Relaxed structures: Fm-3m Li2Se(111) on R3m KBrO3(11-20)

5 cells of Li2Se(111) on 3 of KBrO3(11-20), with [10-1] along [1-10-1]; the film is strained by +4.3% and +1.9% in the plane and −1.1% along its normal. The learned potential PET-MAD placed the film on the substrate, for up to three pairs of terminations. DFT then relaxed up to 6 Å on each side of the interface, with the rest of the substrate held and the rest of the film rigid, and the same atoms of each slab alone.

The interface (21 Br, 21 K, 60 Li, 63 O and 30 Se atoms), relaxed in r2SCAN+rVV10:
195
Lattice="4.3237 0 0 1.761 18.8742 0 0 0 53.76" pbc="T T F"
O 2.73 4.865 6.973
O 3.317 11.157 6.973
O 3.904 17.448 6.973
Br 2.545 3.468 7.851
Br 3.132 9.759 7.851
Br 3.719 16.051 7.851
O 4.062 2.798 7.973
O 4.649 9.089 7.973
O 5.236 15.38 7.973
K 4.837 6.282 8.153
K 5.424 12.574 8.153
K 6.011 18.865 8.153
O 2.23 4.045 9.382
O 2.817 10.336 9.382
O 3.404 16.628 9.382
O 1.993 1.011 9.687
O 2.58 7.302 9.687
O 3.167 13.594 9.687
K 4.503 3.009 10.954
O 4.341 5.88 10.997
Br 2.72 6.272 10.992
K 5.09 9.3 10.954
O 4.928 12.171 10.997
Br 3.307 12.563 10.992
K 5.677 15.592 10.954
O 5.515 18.462 10.997
Br 3.894 18.855 10.992
O 1.963 0.98 12.315
O 2.55 7.272 12.315
O 3.137 13.563 12.315
O 2.257 4.126 12.636
O 2.844 10.417 12.636
O 3.431 16.709 12.636
O 4.053 2.724 13.951
Br 2.423 3.104 13.951
K 4.798 6.147 13.951
O 4.64 9.015 13.951
Br 3.01 9.396 13.951
K 5.385 12.439 13.951
O 5.227 15.307 13.951
Br 3.597 15.687 13.951
K 5.972 18.73 13.951
O 2.257 4.126 15.267
O 2.844 10.417 15.267
O 3.431 16.709 15.267
O 1.963 0.98 15.588
O 2.55 7.272 15.588
O 3.137 13.563 15.588
K 4.505 3.002 16.903
O 4.347 5.87 16.903
Br 2.717 6.25 16.903
K 5.092 9.293 16.903
O 4.934 12.161 16.903
Br 3.304 12.541 16.903
K 5.679 15.584 16.903
O 5.521 18.452 16.903
Br 3.891 18.833 16.903
O 1.963 0.98 18.219
O 2.55 7.272 18.219
O 3.137 13.563 18.219
O 2.257 4.126 18.539
O 2.844 10.417 18.539
O 3.431 16.709 18.539
O 4.053 2.724 19.855
Br 2.423 3.104 19.855
K 4.798 6.147 19.855
O 4.64 9.015 19.855
Br 3.01 9.396 19.855
K 5.385 12.439 19.855
O 5.227 15.307 19.855
Br 3.597 15.687 19.855
K 5.972 18.73 19.855
O 2.257 4.126 21.171
O 2.844 10.417 21.171
O 3.431 16.709 21.171
O 1.963 0.98 21.491
O 2.55 7.272 21.491
O 3.137 13.563 21.491
K 5.062 9.307 22.742
K 4.566 2.989 22.81
O 4.359 5.926 22.842
Br 2.736 6.294 22.833
Br 3.218 12.537 22.803
K 5.629 15.545 22.758
O 5.536 18.478 22.806
Br 3.916 18.859 22.818
O 4.842 12.154 22.863
O 2.033 1.026 24.117
O 2.582 7.345 24.122
O 2.985 13.528 24.118
O 2.87 10.255 24.264
O 3.336 16.575 24.259
O 2.437 3.904 24.41
O 5.183 15.254 25.581
K 0.023 0.117 25.737
K 5.037 12.549 25.683
K 4.851 6.652 25.842
Br 2.891 9.715 25.834
Br 3.718 15.995 25.761
Br 2.613 3.637 26.027
O 4.524 9.374 26.112
O 4.149 2.99 26.188
O 2.719 5.205 26.594
O 4.073 17.432 26.551
O 2.676 11.092 26.713
Li 4.697 9.786 28.148
Li 0.31 2.446 28.26
Li 4.369 17.367 28.438
Li 2.596 5.809 28.484
Li 2.4 13.609 28.797
Se 2.554 1.067 28.976
Se 2.517 8.42 28.988
Se 4.598 12.361 29.149
Se 2.276 16.106 29.195
Se 4.759 4.741 29.286
Li 2.471 10.973 29.914
Li 2.211 18.676 29.936
Li 4.697 7.251 29.962
Li 2.562 3.476 30.081
Li 4.503 14.908 30.057
Li 2.615 0.999 31.667
Li 2.494 8.512 31.657
Li 4.579 12.31 31.703
Li 2.311 16.113 31.741
Li 4.726 4.766 31.788
Se 4.671 7.291 32.549
Se 2.434 11.036 32.522
Se 2.244 18.627 32.523
Se 2.588 3.487 32.599
Se 4.499 14.835 32.586
Li 0.444 2.244 33.391
Li 2.526 6.019 33.391
Li 4.608 9.794 33.391
Li 2.365 13.569 33.391
Li 4.447 17.344 33.391
Li 2.581 3.506 35.121
Li 4.663 7.281 35.121
Li 2.421 11.055 35.121
Li 4.503 14.83 35.121
Li 2.26 18.605 35.121
Se 0.445 2.246 35.957
Se 2.526 6.021 35.957
Se 4.608 9.795 35.957
Se 2.366 13.57 35.957
Se 4.448 17.345 35.957
Li 2.633 0.986 36.791
Li 4.714 4.761 36.791
Li 2.472 8.536 36.791
Li 4.554 12.311 36.791
Li 2.312 16.085 36.791
Li 0.446 2.247 38.522
Li 2.528 6.022 38.522
Li 4.609 9.797 38.522
Li 2.367 13.572 38.522
Li 4.449 17.347 38.522
Se 2.633 0.987 39.357
Se 4.715 4.762 39.357
Se 2.473 8.537 39.357
Se 4.555 12.312 39.357
Se 2.313 16.087 39.357
Li 2.579 3.503 40.191
Li 4.661 7.278 40.191
Li 2.419 11.052 40.191
Li 4.501 14.827 40.191
Li 2.259 18.602 40.191
Li 2.635 0.989 41.922
Li 4.716 4.764 41.922
Li 2.474 8.539 41.922
Li 4.556 12.314 41.922
Li 2.314 16.088 41.922
Se 2.583 3.505 42.741
Se 4.664 7.28 42.741
Se 2.422 11.055 42.741
Se 4.504 14.83 42.741
Se 2.262 18.604 42.741
Li 0.444 2.247 43.585
Li 2.526 6.021 43.585
Li 4.608 9.796 43.585
Li 2.366 13.571 43.585
Li 4.447 17.346 43.585
Li 2.577 3.502 45.287
Li 4.658 7.277 45.287
Li 2.416 11.051 45.287
Li 4.498 14.826 45.287
Li 2.256 18.601 45.287
Se 0.449 2.249 46.154
Se 2.531 6.024 46.154
Se 4.613 9.799 46.154
Se 2.371 13.574 46.154
Se 4.452 17.349 46.154
Li 2.635 0.988 46.754
Li 4.716 4.763 46.754
Li 2.474 8.538 46.754
Li 4.556 12.313 46.754
Li 2.314 16.087 46.754

The strained slab of Fm-3m Li2Se(111) alone (60 Li and 30 Se atoms), relaxed in r2SCAN+rVV10:
90
Lattice="4.3237 0 0 1.761 18.8742 0 0 0 32" pbc="T T F"
Li 0.439 2.246 6.907
Li 2.52 6.018 6.914
Li 4.601 9.796 6.912
Li 2.359 13.568 6.91
Li 4.44 17.344 6.912
Se 2.622 0.984 7.506
Se 4.704 4.759 7.504
Se 2.463 8.534 7.507
Se 4.544 12.309 7.506
Se 2.302 16.083 7.505
Li 2.572 3.502 8.366
Li 4.656 7.281 8.363
Li 2.415 11.051 8.366
Li 4.498 14.829 8.363
Li 2.254 18.604 8.366
Li 2.628 0.987 10.07
Li 4.708 4.766 10.067
Li 2.467 8.537 10.07
Li 4.549 12.312 10.068
Li 2.307 16.085 10.069
Se 2.572 3.502 10.913
Se 4.653 7.277 10.913
Se 2.411 11.051 10.913
Se 4.493 14.827 10.913
Se 2.251 18.601 10.913
Li 0.433 2.243 11.731
Li 2.515 6.018 11.731
Li 4.597 9.793 11.731
Li 2.354 13.568 11.731
Li 4.436 17.342 11.731
Li 2.57 3.504 13.461
Li 4.652 7.279 13.461
Li 2.41 11.054 13.461
Li 4.492 14.829 13.461
Li 2.249 18.604 13.461
Se 0.434 2.244 14.297
Se 2.515 6.019 14.297
Se 4.597 9.794 14.297
Se 2.355 13.569 14.297
Se 4.437 17.344 14.297
Li 2.622 0.985 15.131
Li 4.703 4.76 15.131
Li 2.461 8.534 15.131
Li 4.543 12.309 15.131
Li 2.301 16.084 15.131
Li 0.435 2.246 16.862
Li 2.517 6.021 16.862
Li 4.598 9.796 16.862
Li 2.356 13.57 16.862
Li 4.438 17.345 16.862
Se 2.622 0.986 17.697
Se 4.704 4.761 17.697
Se 2.462 8.536 17.697
Se 4.544 12.31 17.697
Se 2.302 16.085 17.697
Li 2.568 3.501 18.531
Li 4.65 7.276 18.531
Li 2.408 11.051 18.531
Li 4.49 14.826 18.531
Li 2.248 18.601 18.531
Li 2.624 0.988 20.262
Li 4.705 4.762 20.262
Li 2.463 8.537 20.262
Li 4.545 12.312 20.262
Li 2.303 16.087 20.262
Se 2.572 3.503 21.081
Se 4.653 7.278 21.081
Se 2.411 11.053 21.081
Se 4.493 14.828 21.081
Se 2.251 18.603 21.081
Li 0.433 2.245 21.925
Li 2.515 6.02 21.925
Li 4.597 9.795 21.925
Li 2.355 13.57 21.925
Li 4.436 17.345 21.925
Li 2.566 3.5 23.627
Li 4.647 7.275 23.627
Li 2.405 11.05 23.627
Li 4.487 14.825 23.627
Li 2.245 18.599 23.627
Se 0.439 2.248 24.494
Se 2.52 6.023 24.494
Se 4.602 9.797 24.494
Se 2.36 13.572 24.494
Se 4.441 17.347 24.494
Li 2.623 0.987 25.093
Li 4.705 4.761 25.093
Li 2.463 8.536 25.093
Li 4.545 12.311 25.093
Li 2.303 16.086 25.093
